Relaxed structures from a DFT study of the Σ19 (532)[-111] symmetric tilt grain boundary in bcc Fe

They can include metastable forms and reference structures, such as a clean host or a free molecule. Learned potentials proposed many of the starting structures, and made any amorphous part.

One form of the boundary (Fe60, net moment 160.2 μB), relaxed in r2SCAN:
60
Lattice="2.4825 0 0 -0.8275 10.2019 0 0 0 28.1515" pbc="T T T"
Fe 0.31 7.12 0.474
Fe 0.154 3.062 0.794
Fe -0.551 9.258 1.385
Fe 1.897 5.234 1.79
Fe 1.795 1.179 2.193
Fe 1.138 7.402 2.814
Fe 0.989 3.347 3.101
Fe 0.26 9.499 3.766
Fe 0.239 5.521 4.091
Fe 0.071 1.41 4.456
Fe -0.48 7.64 5.24
Fe 1.939 3.633 5.394
Fe 1.009 9.729 6.314
Fe 0.699 5.719 6.502
Fe 0.794 1.705 6.645
Fe 1.435 3.757 7.749
Fe 1.531 7.734 7.728
Fe 2.173 1.643 8.73
Fe -0.18 5.719 8.896
Fe -0.03 9.7 8.976
Fe 0.572 3.614 10.001
Fe 0.709 7.64 10.137
Fe 1.302 1.438 10.89
Fe 1.451 5.531 11.233
Fe 1.519 9.522 11.53
Fe 2.178 3.364 12.262
Fe -0.142 7.417 12.523
Fe 0.52 1.194 13.143
Fe 0.604 5.259 13.549
Fe 0.663 9.275 13.936
Fe 1.345 3.082 14.549
Fe 1.501 7.14 14.87
Fe 2.206 0.944 15.46
Fe -0.242 4.967 15.865
Fe -0.14 9.023 16.268
Fe 0.517 2.8 16.89
Fe 0.665 6.855 17.176
Fe 1.395 0.702 17.842
Fe 1.416 4.681 18.166
Fe 1.584 8.792 18.532
Fe 2.135 2.562 19.316
Fe -0.284 6.569 19.47
Fe 0.645 0.473 20.39
Fe 0.956 4.483 20.577
Fe 0.861 8.497 20.721
Fe 0.124 2.468 21.804
Fe 0.22 6.445 21.824
Fe -0.518 8.559 22.806
Fe 1.835 4.483 22.971
Fe 1.685 0.502 23.052
Fe 1.083 6.588 24.076
Fe 0.946 2.562 24.213
Fe 0.352 8.764 24.965
Fe 0.204 4.671 25.308
Fe 0.136 0.68 25.605
Fe -0.523 6.838 26.338
Fe 1.797 2.785 26.598
Fe 1.134 9.008 27.219
Fe 1.051 4.943 27.625
Fe 0.992 0.927 28.012

One form of the boundary (Fe56, net moment 149.8 μB), relaxed in r2SCAN:
{"group": "P2_1", "cell": {"a": 2.482, "b": 26.32, "c": 10.235, "beta": 94.64}, "sites": [["Fe", "2a", 0.0148, 0.3191, 0.2516], ["Fe", "2a", 0.019, 0.6915, 0.562], ["Fe", "2a", 0.0358, 0.9553, 0.9086], ["Fe", "2a", 0.0551, 0.5827, 0.3257], ["Fe", "2a", 0.0592, 0.2804, 0.6551], ["Fe", "2a", 0.0978, 0.4371, 0.4882], ["Fe", "2a", 0.0994, 0.6857, 0.955], ["Fe", "2a", 0.1013, 0.0935, 0.0642], ["Fe", "2a", 0.139, 0.5563, 0.7239], ["Fe", "2a", 0.1671, 0.8246, 0.1426], ["Fe", "2a", 0.1884, 0.4156, 0.88], ["Fe", "2a", 0.2078, 0.9683, 0.3024], ["Fe", "2a", 0.2175, 0.8522, 0.5349], ["Fe", "2a", 0.2527, 0.2773, 0.0453], ["Fe", "2a", 0.2806, 0.9926, 0.6982], ["Fe", "2a", 0.2817, 0.1088, 0.4665], ["Fe", "2a", 0.3163, 0.1379, 0.8571], ["Fe", "2a", 0.3218, 0.5452, 0.1195], ["Fe", "2a", 0.3378, 0.7334, 0.7631], ["Fe", "2a", 0.3628, 0.6793, 0.3479], ["Fe", "2a", 0.3767, 0.4052, 0.2761], ["Fe", "2a", 0.3936, 0.8667, 0.9356], ["Fe", "2a", 0.4118, 0.5237, 0.5117], ["Fe", "2a", 0.4301, 0.2703, 0.4444], ["Fe", "2a", 0.44, 0.3773, 0.6734], ["Fe", "2a", 0.4513, 0.0052, 0.092], ["Fe", "2a", 0.4673, 0.1437, 0.2489], ["Fe", "2a", 0.4979, 0.2329, 0.8481]]}

One form of the boundary (Fe54, net moment 144.4 μB), relaxed in r2SCAN:
{"group": "P2_1", "cell": {"a": 2.482, "b": 25.384, "c": 10.235, "beta": 94.64}, "sites": [["Fe", "2a", 0.017, 0.3726, 0.8619], ["Fe", "2a", 0.0346, 0.6415, 0.9473], ["Fe", "2a", 0.0605, 0.0166, 0.2939], ["Fe", "2a", 0.0658, 0.7352, 0.3586], ["Fe", "2a", 0.0691, 0.1772, 0.4536], ["Fe", "2a", 0.0817, 0.7738, 0.7594], ["Fe", "2a", 0.1037, 0.8874, 0.5254], ["Fe", "2a", 0.1091, 0.0414, 0.6821], ["Fe", "2a", 0.1292, 0.502, 0.1059], ["Fe", "2a", 0.2159, 0.9119, 0.9235], ["Fe", "2a", 0.226, 0.3601, 0.2671], ["Fe", "2a", 0.2306, 0.1863, 0.8425], ["Fe", "2a", 0.2478, 0.4828, 0.4986], ["Fe", "2a", 0.2595, 0.6062, 0.7314], ["Fe", "2a", 0.2618, 0.7795, 0.156], ["Fe", "2a", 0.2762, 0.3301, 0.6546], ["Fe", "2a", 0.2798, 0.6369, 0.3438], ["Fe", "2a", 0.3148, 0.0528, 0.08], ["Fe", "2a", 0.3512, 0.4629, 0.891], ["Fe", "2a", 0.3752, 0.3222, 0.0494], ["Fe", "2a", 0.3904, 0.9245, 0.3212], ["Fe", "2a", 0.3914, 0.73, 0.9609], ["Fe", "2a", 0.3973, 0.1918, 0.2437], ["Fe", "2a", 0.4011, 0.0773, 0.4757], ["Fe", "2a", 0.4496, 0.9489, 0.7084], ["Fe", "2a", 0.4663, 0.5929, 0.1336], ["Fe", "2a", 0.476, 0.786, 0.549]]}

One form of the boundary (Fe56, net moment 149.8 μB), relaxed in r2SCAN:
{"group": "P2_1", "cell": {"a": 2.482, "b": 26.32, "c": 10.235, "beta": 94.64}, "sites": [["Fe", "2a", 0.002, 0.595, 0.1519], ["Fe", "2a", 0.0329, 0.6843, 0.7512], ["Fe", "2a", 0.049, 0.8228, 0.908], ["Fe", "2a", 0.0598, 0.4506, 0.3266], ["Fe", "2a", 0.0699, 0.5577, 0.5556], ["Fe", "2a", 0.0881, 0.3043, 0.4883], ["Fe", "2a", 0.1066, 0.9613, 0.0644], ["Fe", "2a", 0.1231, 0.4228, 0.724], ["Fe", "2a", 0.1372, 0.1486, 0.6521], ["Fe", "2a", 0.1622, 0.0945, 0.2369], ["Fe", "2a", 0.178, 0.2828, 0.8804], ["Fe", "2a", 0.1838, 0.6901, 0.1429], ["Fe", "2a", 0.2183, 0.7191, 0.5336], ["Fe", "2a", 0.2196, 0.8354, 0.3018], ["Fe", "2a", 0.2472, 0.5506, 0.9546], ["Fe", "2a", 0.2827, 0.9758, 0.4651], ["Fe", "2a", 0.2924, 0.8597, 0.6976], ["Fe", "2a", 0.3114, 0.4124, 0.12], ["Fe", "2a", 0.3331, 0.0033, 0.8574], ["Fe", "2a", 0.3608, 0.2717, 0.2761], ["Fe", "2a", 0.399, 0.7344, 0.9358], ["Fe", "2a", 0.4007, 0.1422, 0.045], ["Fe", "2a", 0.4021, 0.3908, 0.5118], ["Fe", "2a", 0.4407, 0.5475, 0.3449], ["Fe", "2a", 0.4448, 0.2453, 0.6743], ["Fe", "2a", 0.4645, 0.8726, 0.0914], ["Fe", "2a", 0.4809, 0.1365, 0.438], ["Fe", "2a", 0.4851, 0.5089, 0.7484]]}

The cleaved cell (Fe60, net moment 162.1 μB), relaxed in r2SCAN:
60
Lattice="2.4825 0 0 -0.8275 10.2019 0 0 0 41.1515" pbc="T T F"
Fe 1.297 3.942 6.911
Fe 1.254 7.914 7.317
Fe 2.254 1.758 7.708
Fe -0.181 5.801 8.183
Fe -0.163 9.792 8.609
Fe 0.583 3.625 9.148
Fe 0.615 7.659 9.592
Fe 1.443 1.463 10.038
Fe 1.439 5.5 10.534
Fe 1.464 9.532 10.971
Fe -0.234 3.339 11.466
Fe -0.189 7.381 11.903
Fe 0.611 1.202 12.378
Fe 0.61 5.22 12.838
Fe 0.647 9.269 13.281
Fe 1.402 3.063 13.796
Fe 1.472 7.108 14.207
Fe 2.245 0.939 14.73
Fe -0.232 4.938 15.153
Fe -0.149 9.012 15.584
Fe 0.55 2.783 16.157
Fe 0.651 6.833 16.486
Fe 1.411 0.691 17.122
Fe 1.422 4.655 17.457
Fe 1.577 8.778 17.838
Fe 2.155 2.539 18.6
Fe -0.291 6.545 18.769
Fe 0.658 0.451 19.678
Fe 0.96 4.454 19.869
Fe 0.858 8.47 20.022
Fe 0.129 2.44 21.102
Fe 0.215 6.418 21.12
Fe -0.517 8.537 22.1
Fe 1.834 4.457 22.268
Fe 1.692 0.48 22.365
Fe 1.076 6.569 23.368
Fe 0.951 2.541 23.52
Fe 0.345 8.752 24.259
Fe 0.203 4.654 24.609
Fe 0.149 0.673 24.926
Fe -0.535 6.823 25.624
Fe 1.812 2.774 25.914
Fe 1.123 8.999 26.506
Fe 1.049 4.927 26.922
Fe 1.017 0.925 27.332
Fe 0.287 7.103 27.901
Fe 0.188 3.055 28.272
Fe -0.558 9.259 28.812
Fe 1.891 5.214 29.24
Fe 1.858 1.19 29.68
Fe 1.094 7.375 30.2
Fe 1.03 3.34 30.597
Fe 0.247 9.515 31.135
Fe 0.218 5.498 31.555
Fe 0.193 1.474 32.001
Fe -0.541 7.632 32.557
Fe 1.901 3.643 32.958
Fe 1.051 9.809 33.458
Fe 0.86 5.749 33.836
Fe 0.905 1.791 34.241

The cleaved cell (Fe60, net moment 162 μB), relaxed in r2SCAN:
60
Lattice="2.4825 0 0 -0.8275 10.2019 0 0 0 41.1515" pbc="T T F"
Fe 1.267 3.882 6.692
Fe 2.211 1.773 7.544
Fe -0.276 5.8 7.937
Fe -0.231 9.786 8.353
Fe 0.527 3.632 8.924
Fe 0.658 7.658 9.284
Fe 1.374 1.463 9.81
Fe 1.405 5.516 10.26
Fe 1.421 9.519 10.683
Fe 2.185 3.345 11.227
Fe -0.218 7.384 11.627
Fe 0.542 1.195 12.129
Fe 0.572 5.227 12.571
Fe 0.608 9.266 13.008
Fe 1.349 3.066 13.543
Fe 1.443 7.112 13.932
Fe 2.196 0.937 14.472
Fe -0.271 4.941 14.89
Fe -0.186 9.011 15.318
Fe 0.508 2.784 15.898
Fe 0.619 6.833 16.218
Fe 1.372 0.69 16.861
Fe 1.387 4.657 17.193
Fe 1.544 8.776 17.569
Fe 2.12 2.54 18.339
Fe -0.323 6.546 18.504
Fe 0.624 0.453 19.416
Fe 0.934 4.457 19.607
Fe 0.828 8.473 19.753
Fe 0.107 2.444 20.839
Fe 0.19 6.421 20.854
Fe -0.543 8.54 21.83
Fe 1.814 4.461 22.006
Fe 1.669 0.484 22.098
Fe 1.056 6.572 23.102
Fe 0.935 2.546 23.257
Fe 0.322 8.755 23.986
Fe 0.189 4.657 24.347
Fe 0.131 0.675 24.658
Fe -0.552 6.825 25.356
Fe 1.803 2.778 25.652
Fe 1.103 9 26.233
Fe 1.045 4.929 26.667
Fe 1.005 0.928 27.062
Fe 0.268 7.097 27.628
Fe 0.189 3.058 28.013
Fe -0.579 9.257 28.529
Fe 1.896 5.21 28.994
Fe 1.86 1.196 29.41
Fe 1.077 7.364 29.926
Fe 1.043 3.339 30.349
Fe 0.231 9.522 30.828
Fe 0.241 5.477 31.325
Fe 0.199 1.474 31.736
Fe -0.606 7.644 32.228
Fe 1.913 3.604 32.722
Fe 1.094 9.823 33.176
Fe 1.055 5.77 33.655
Fe 0.851 1.736 34.017
Fe 0.111 7.958 34.46
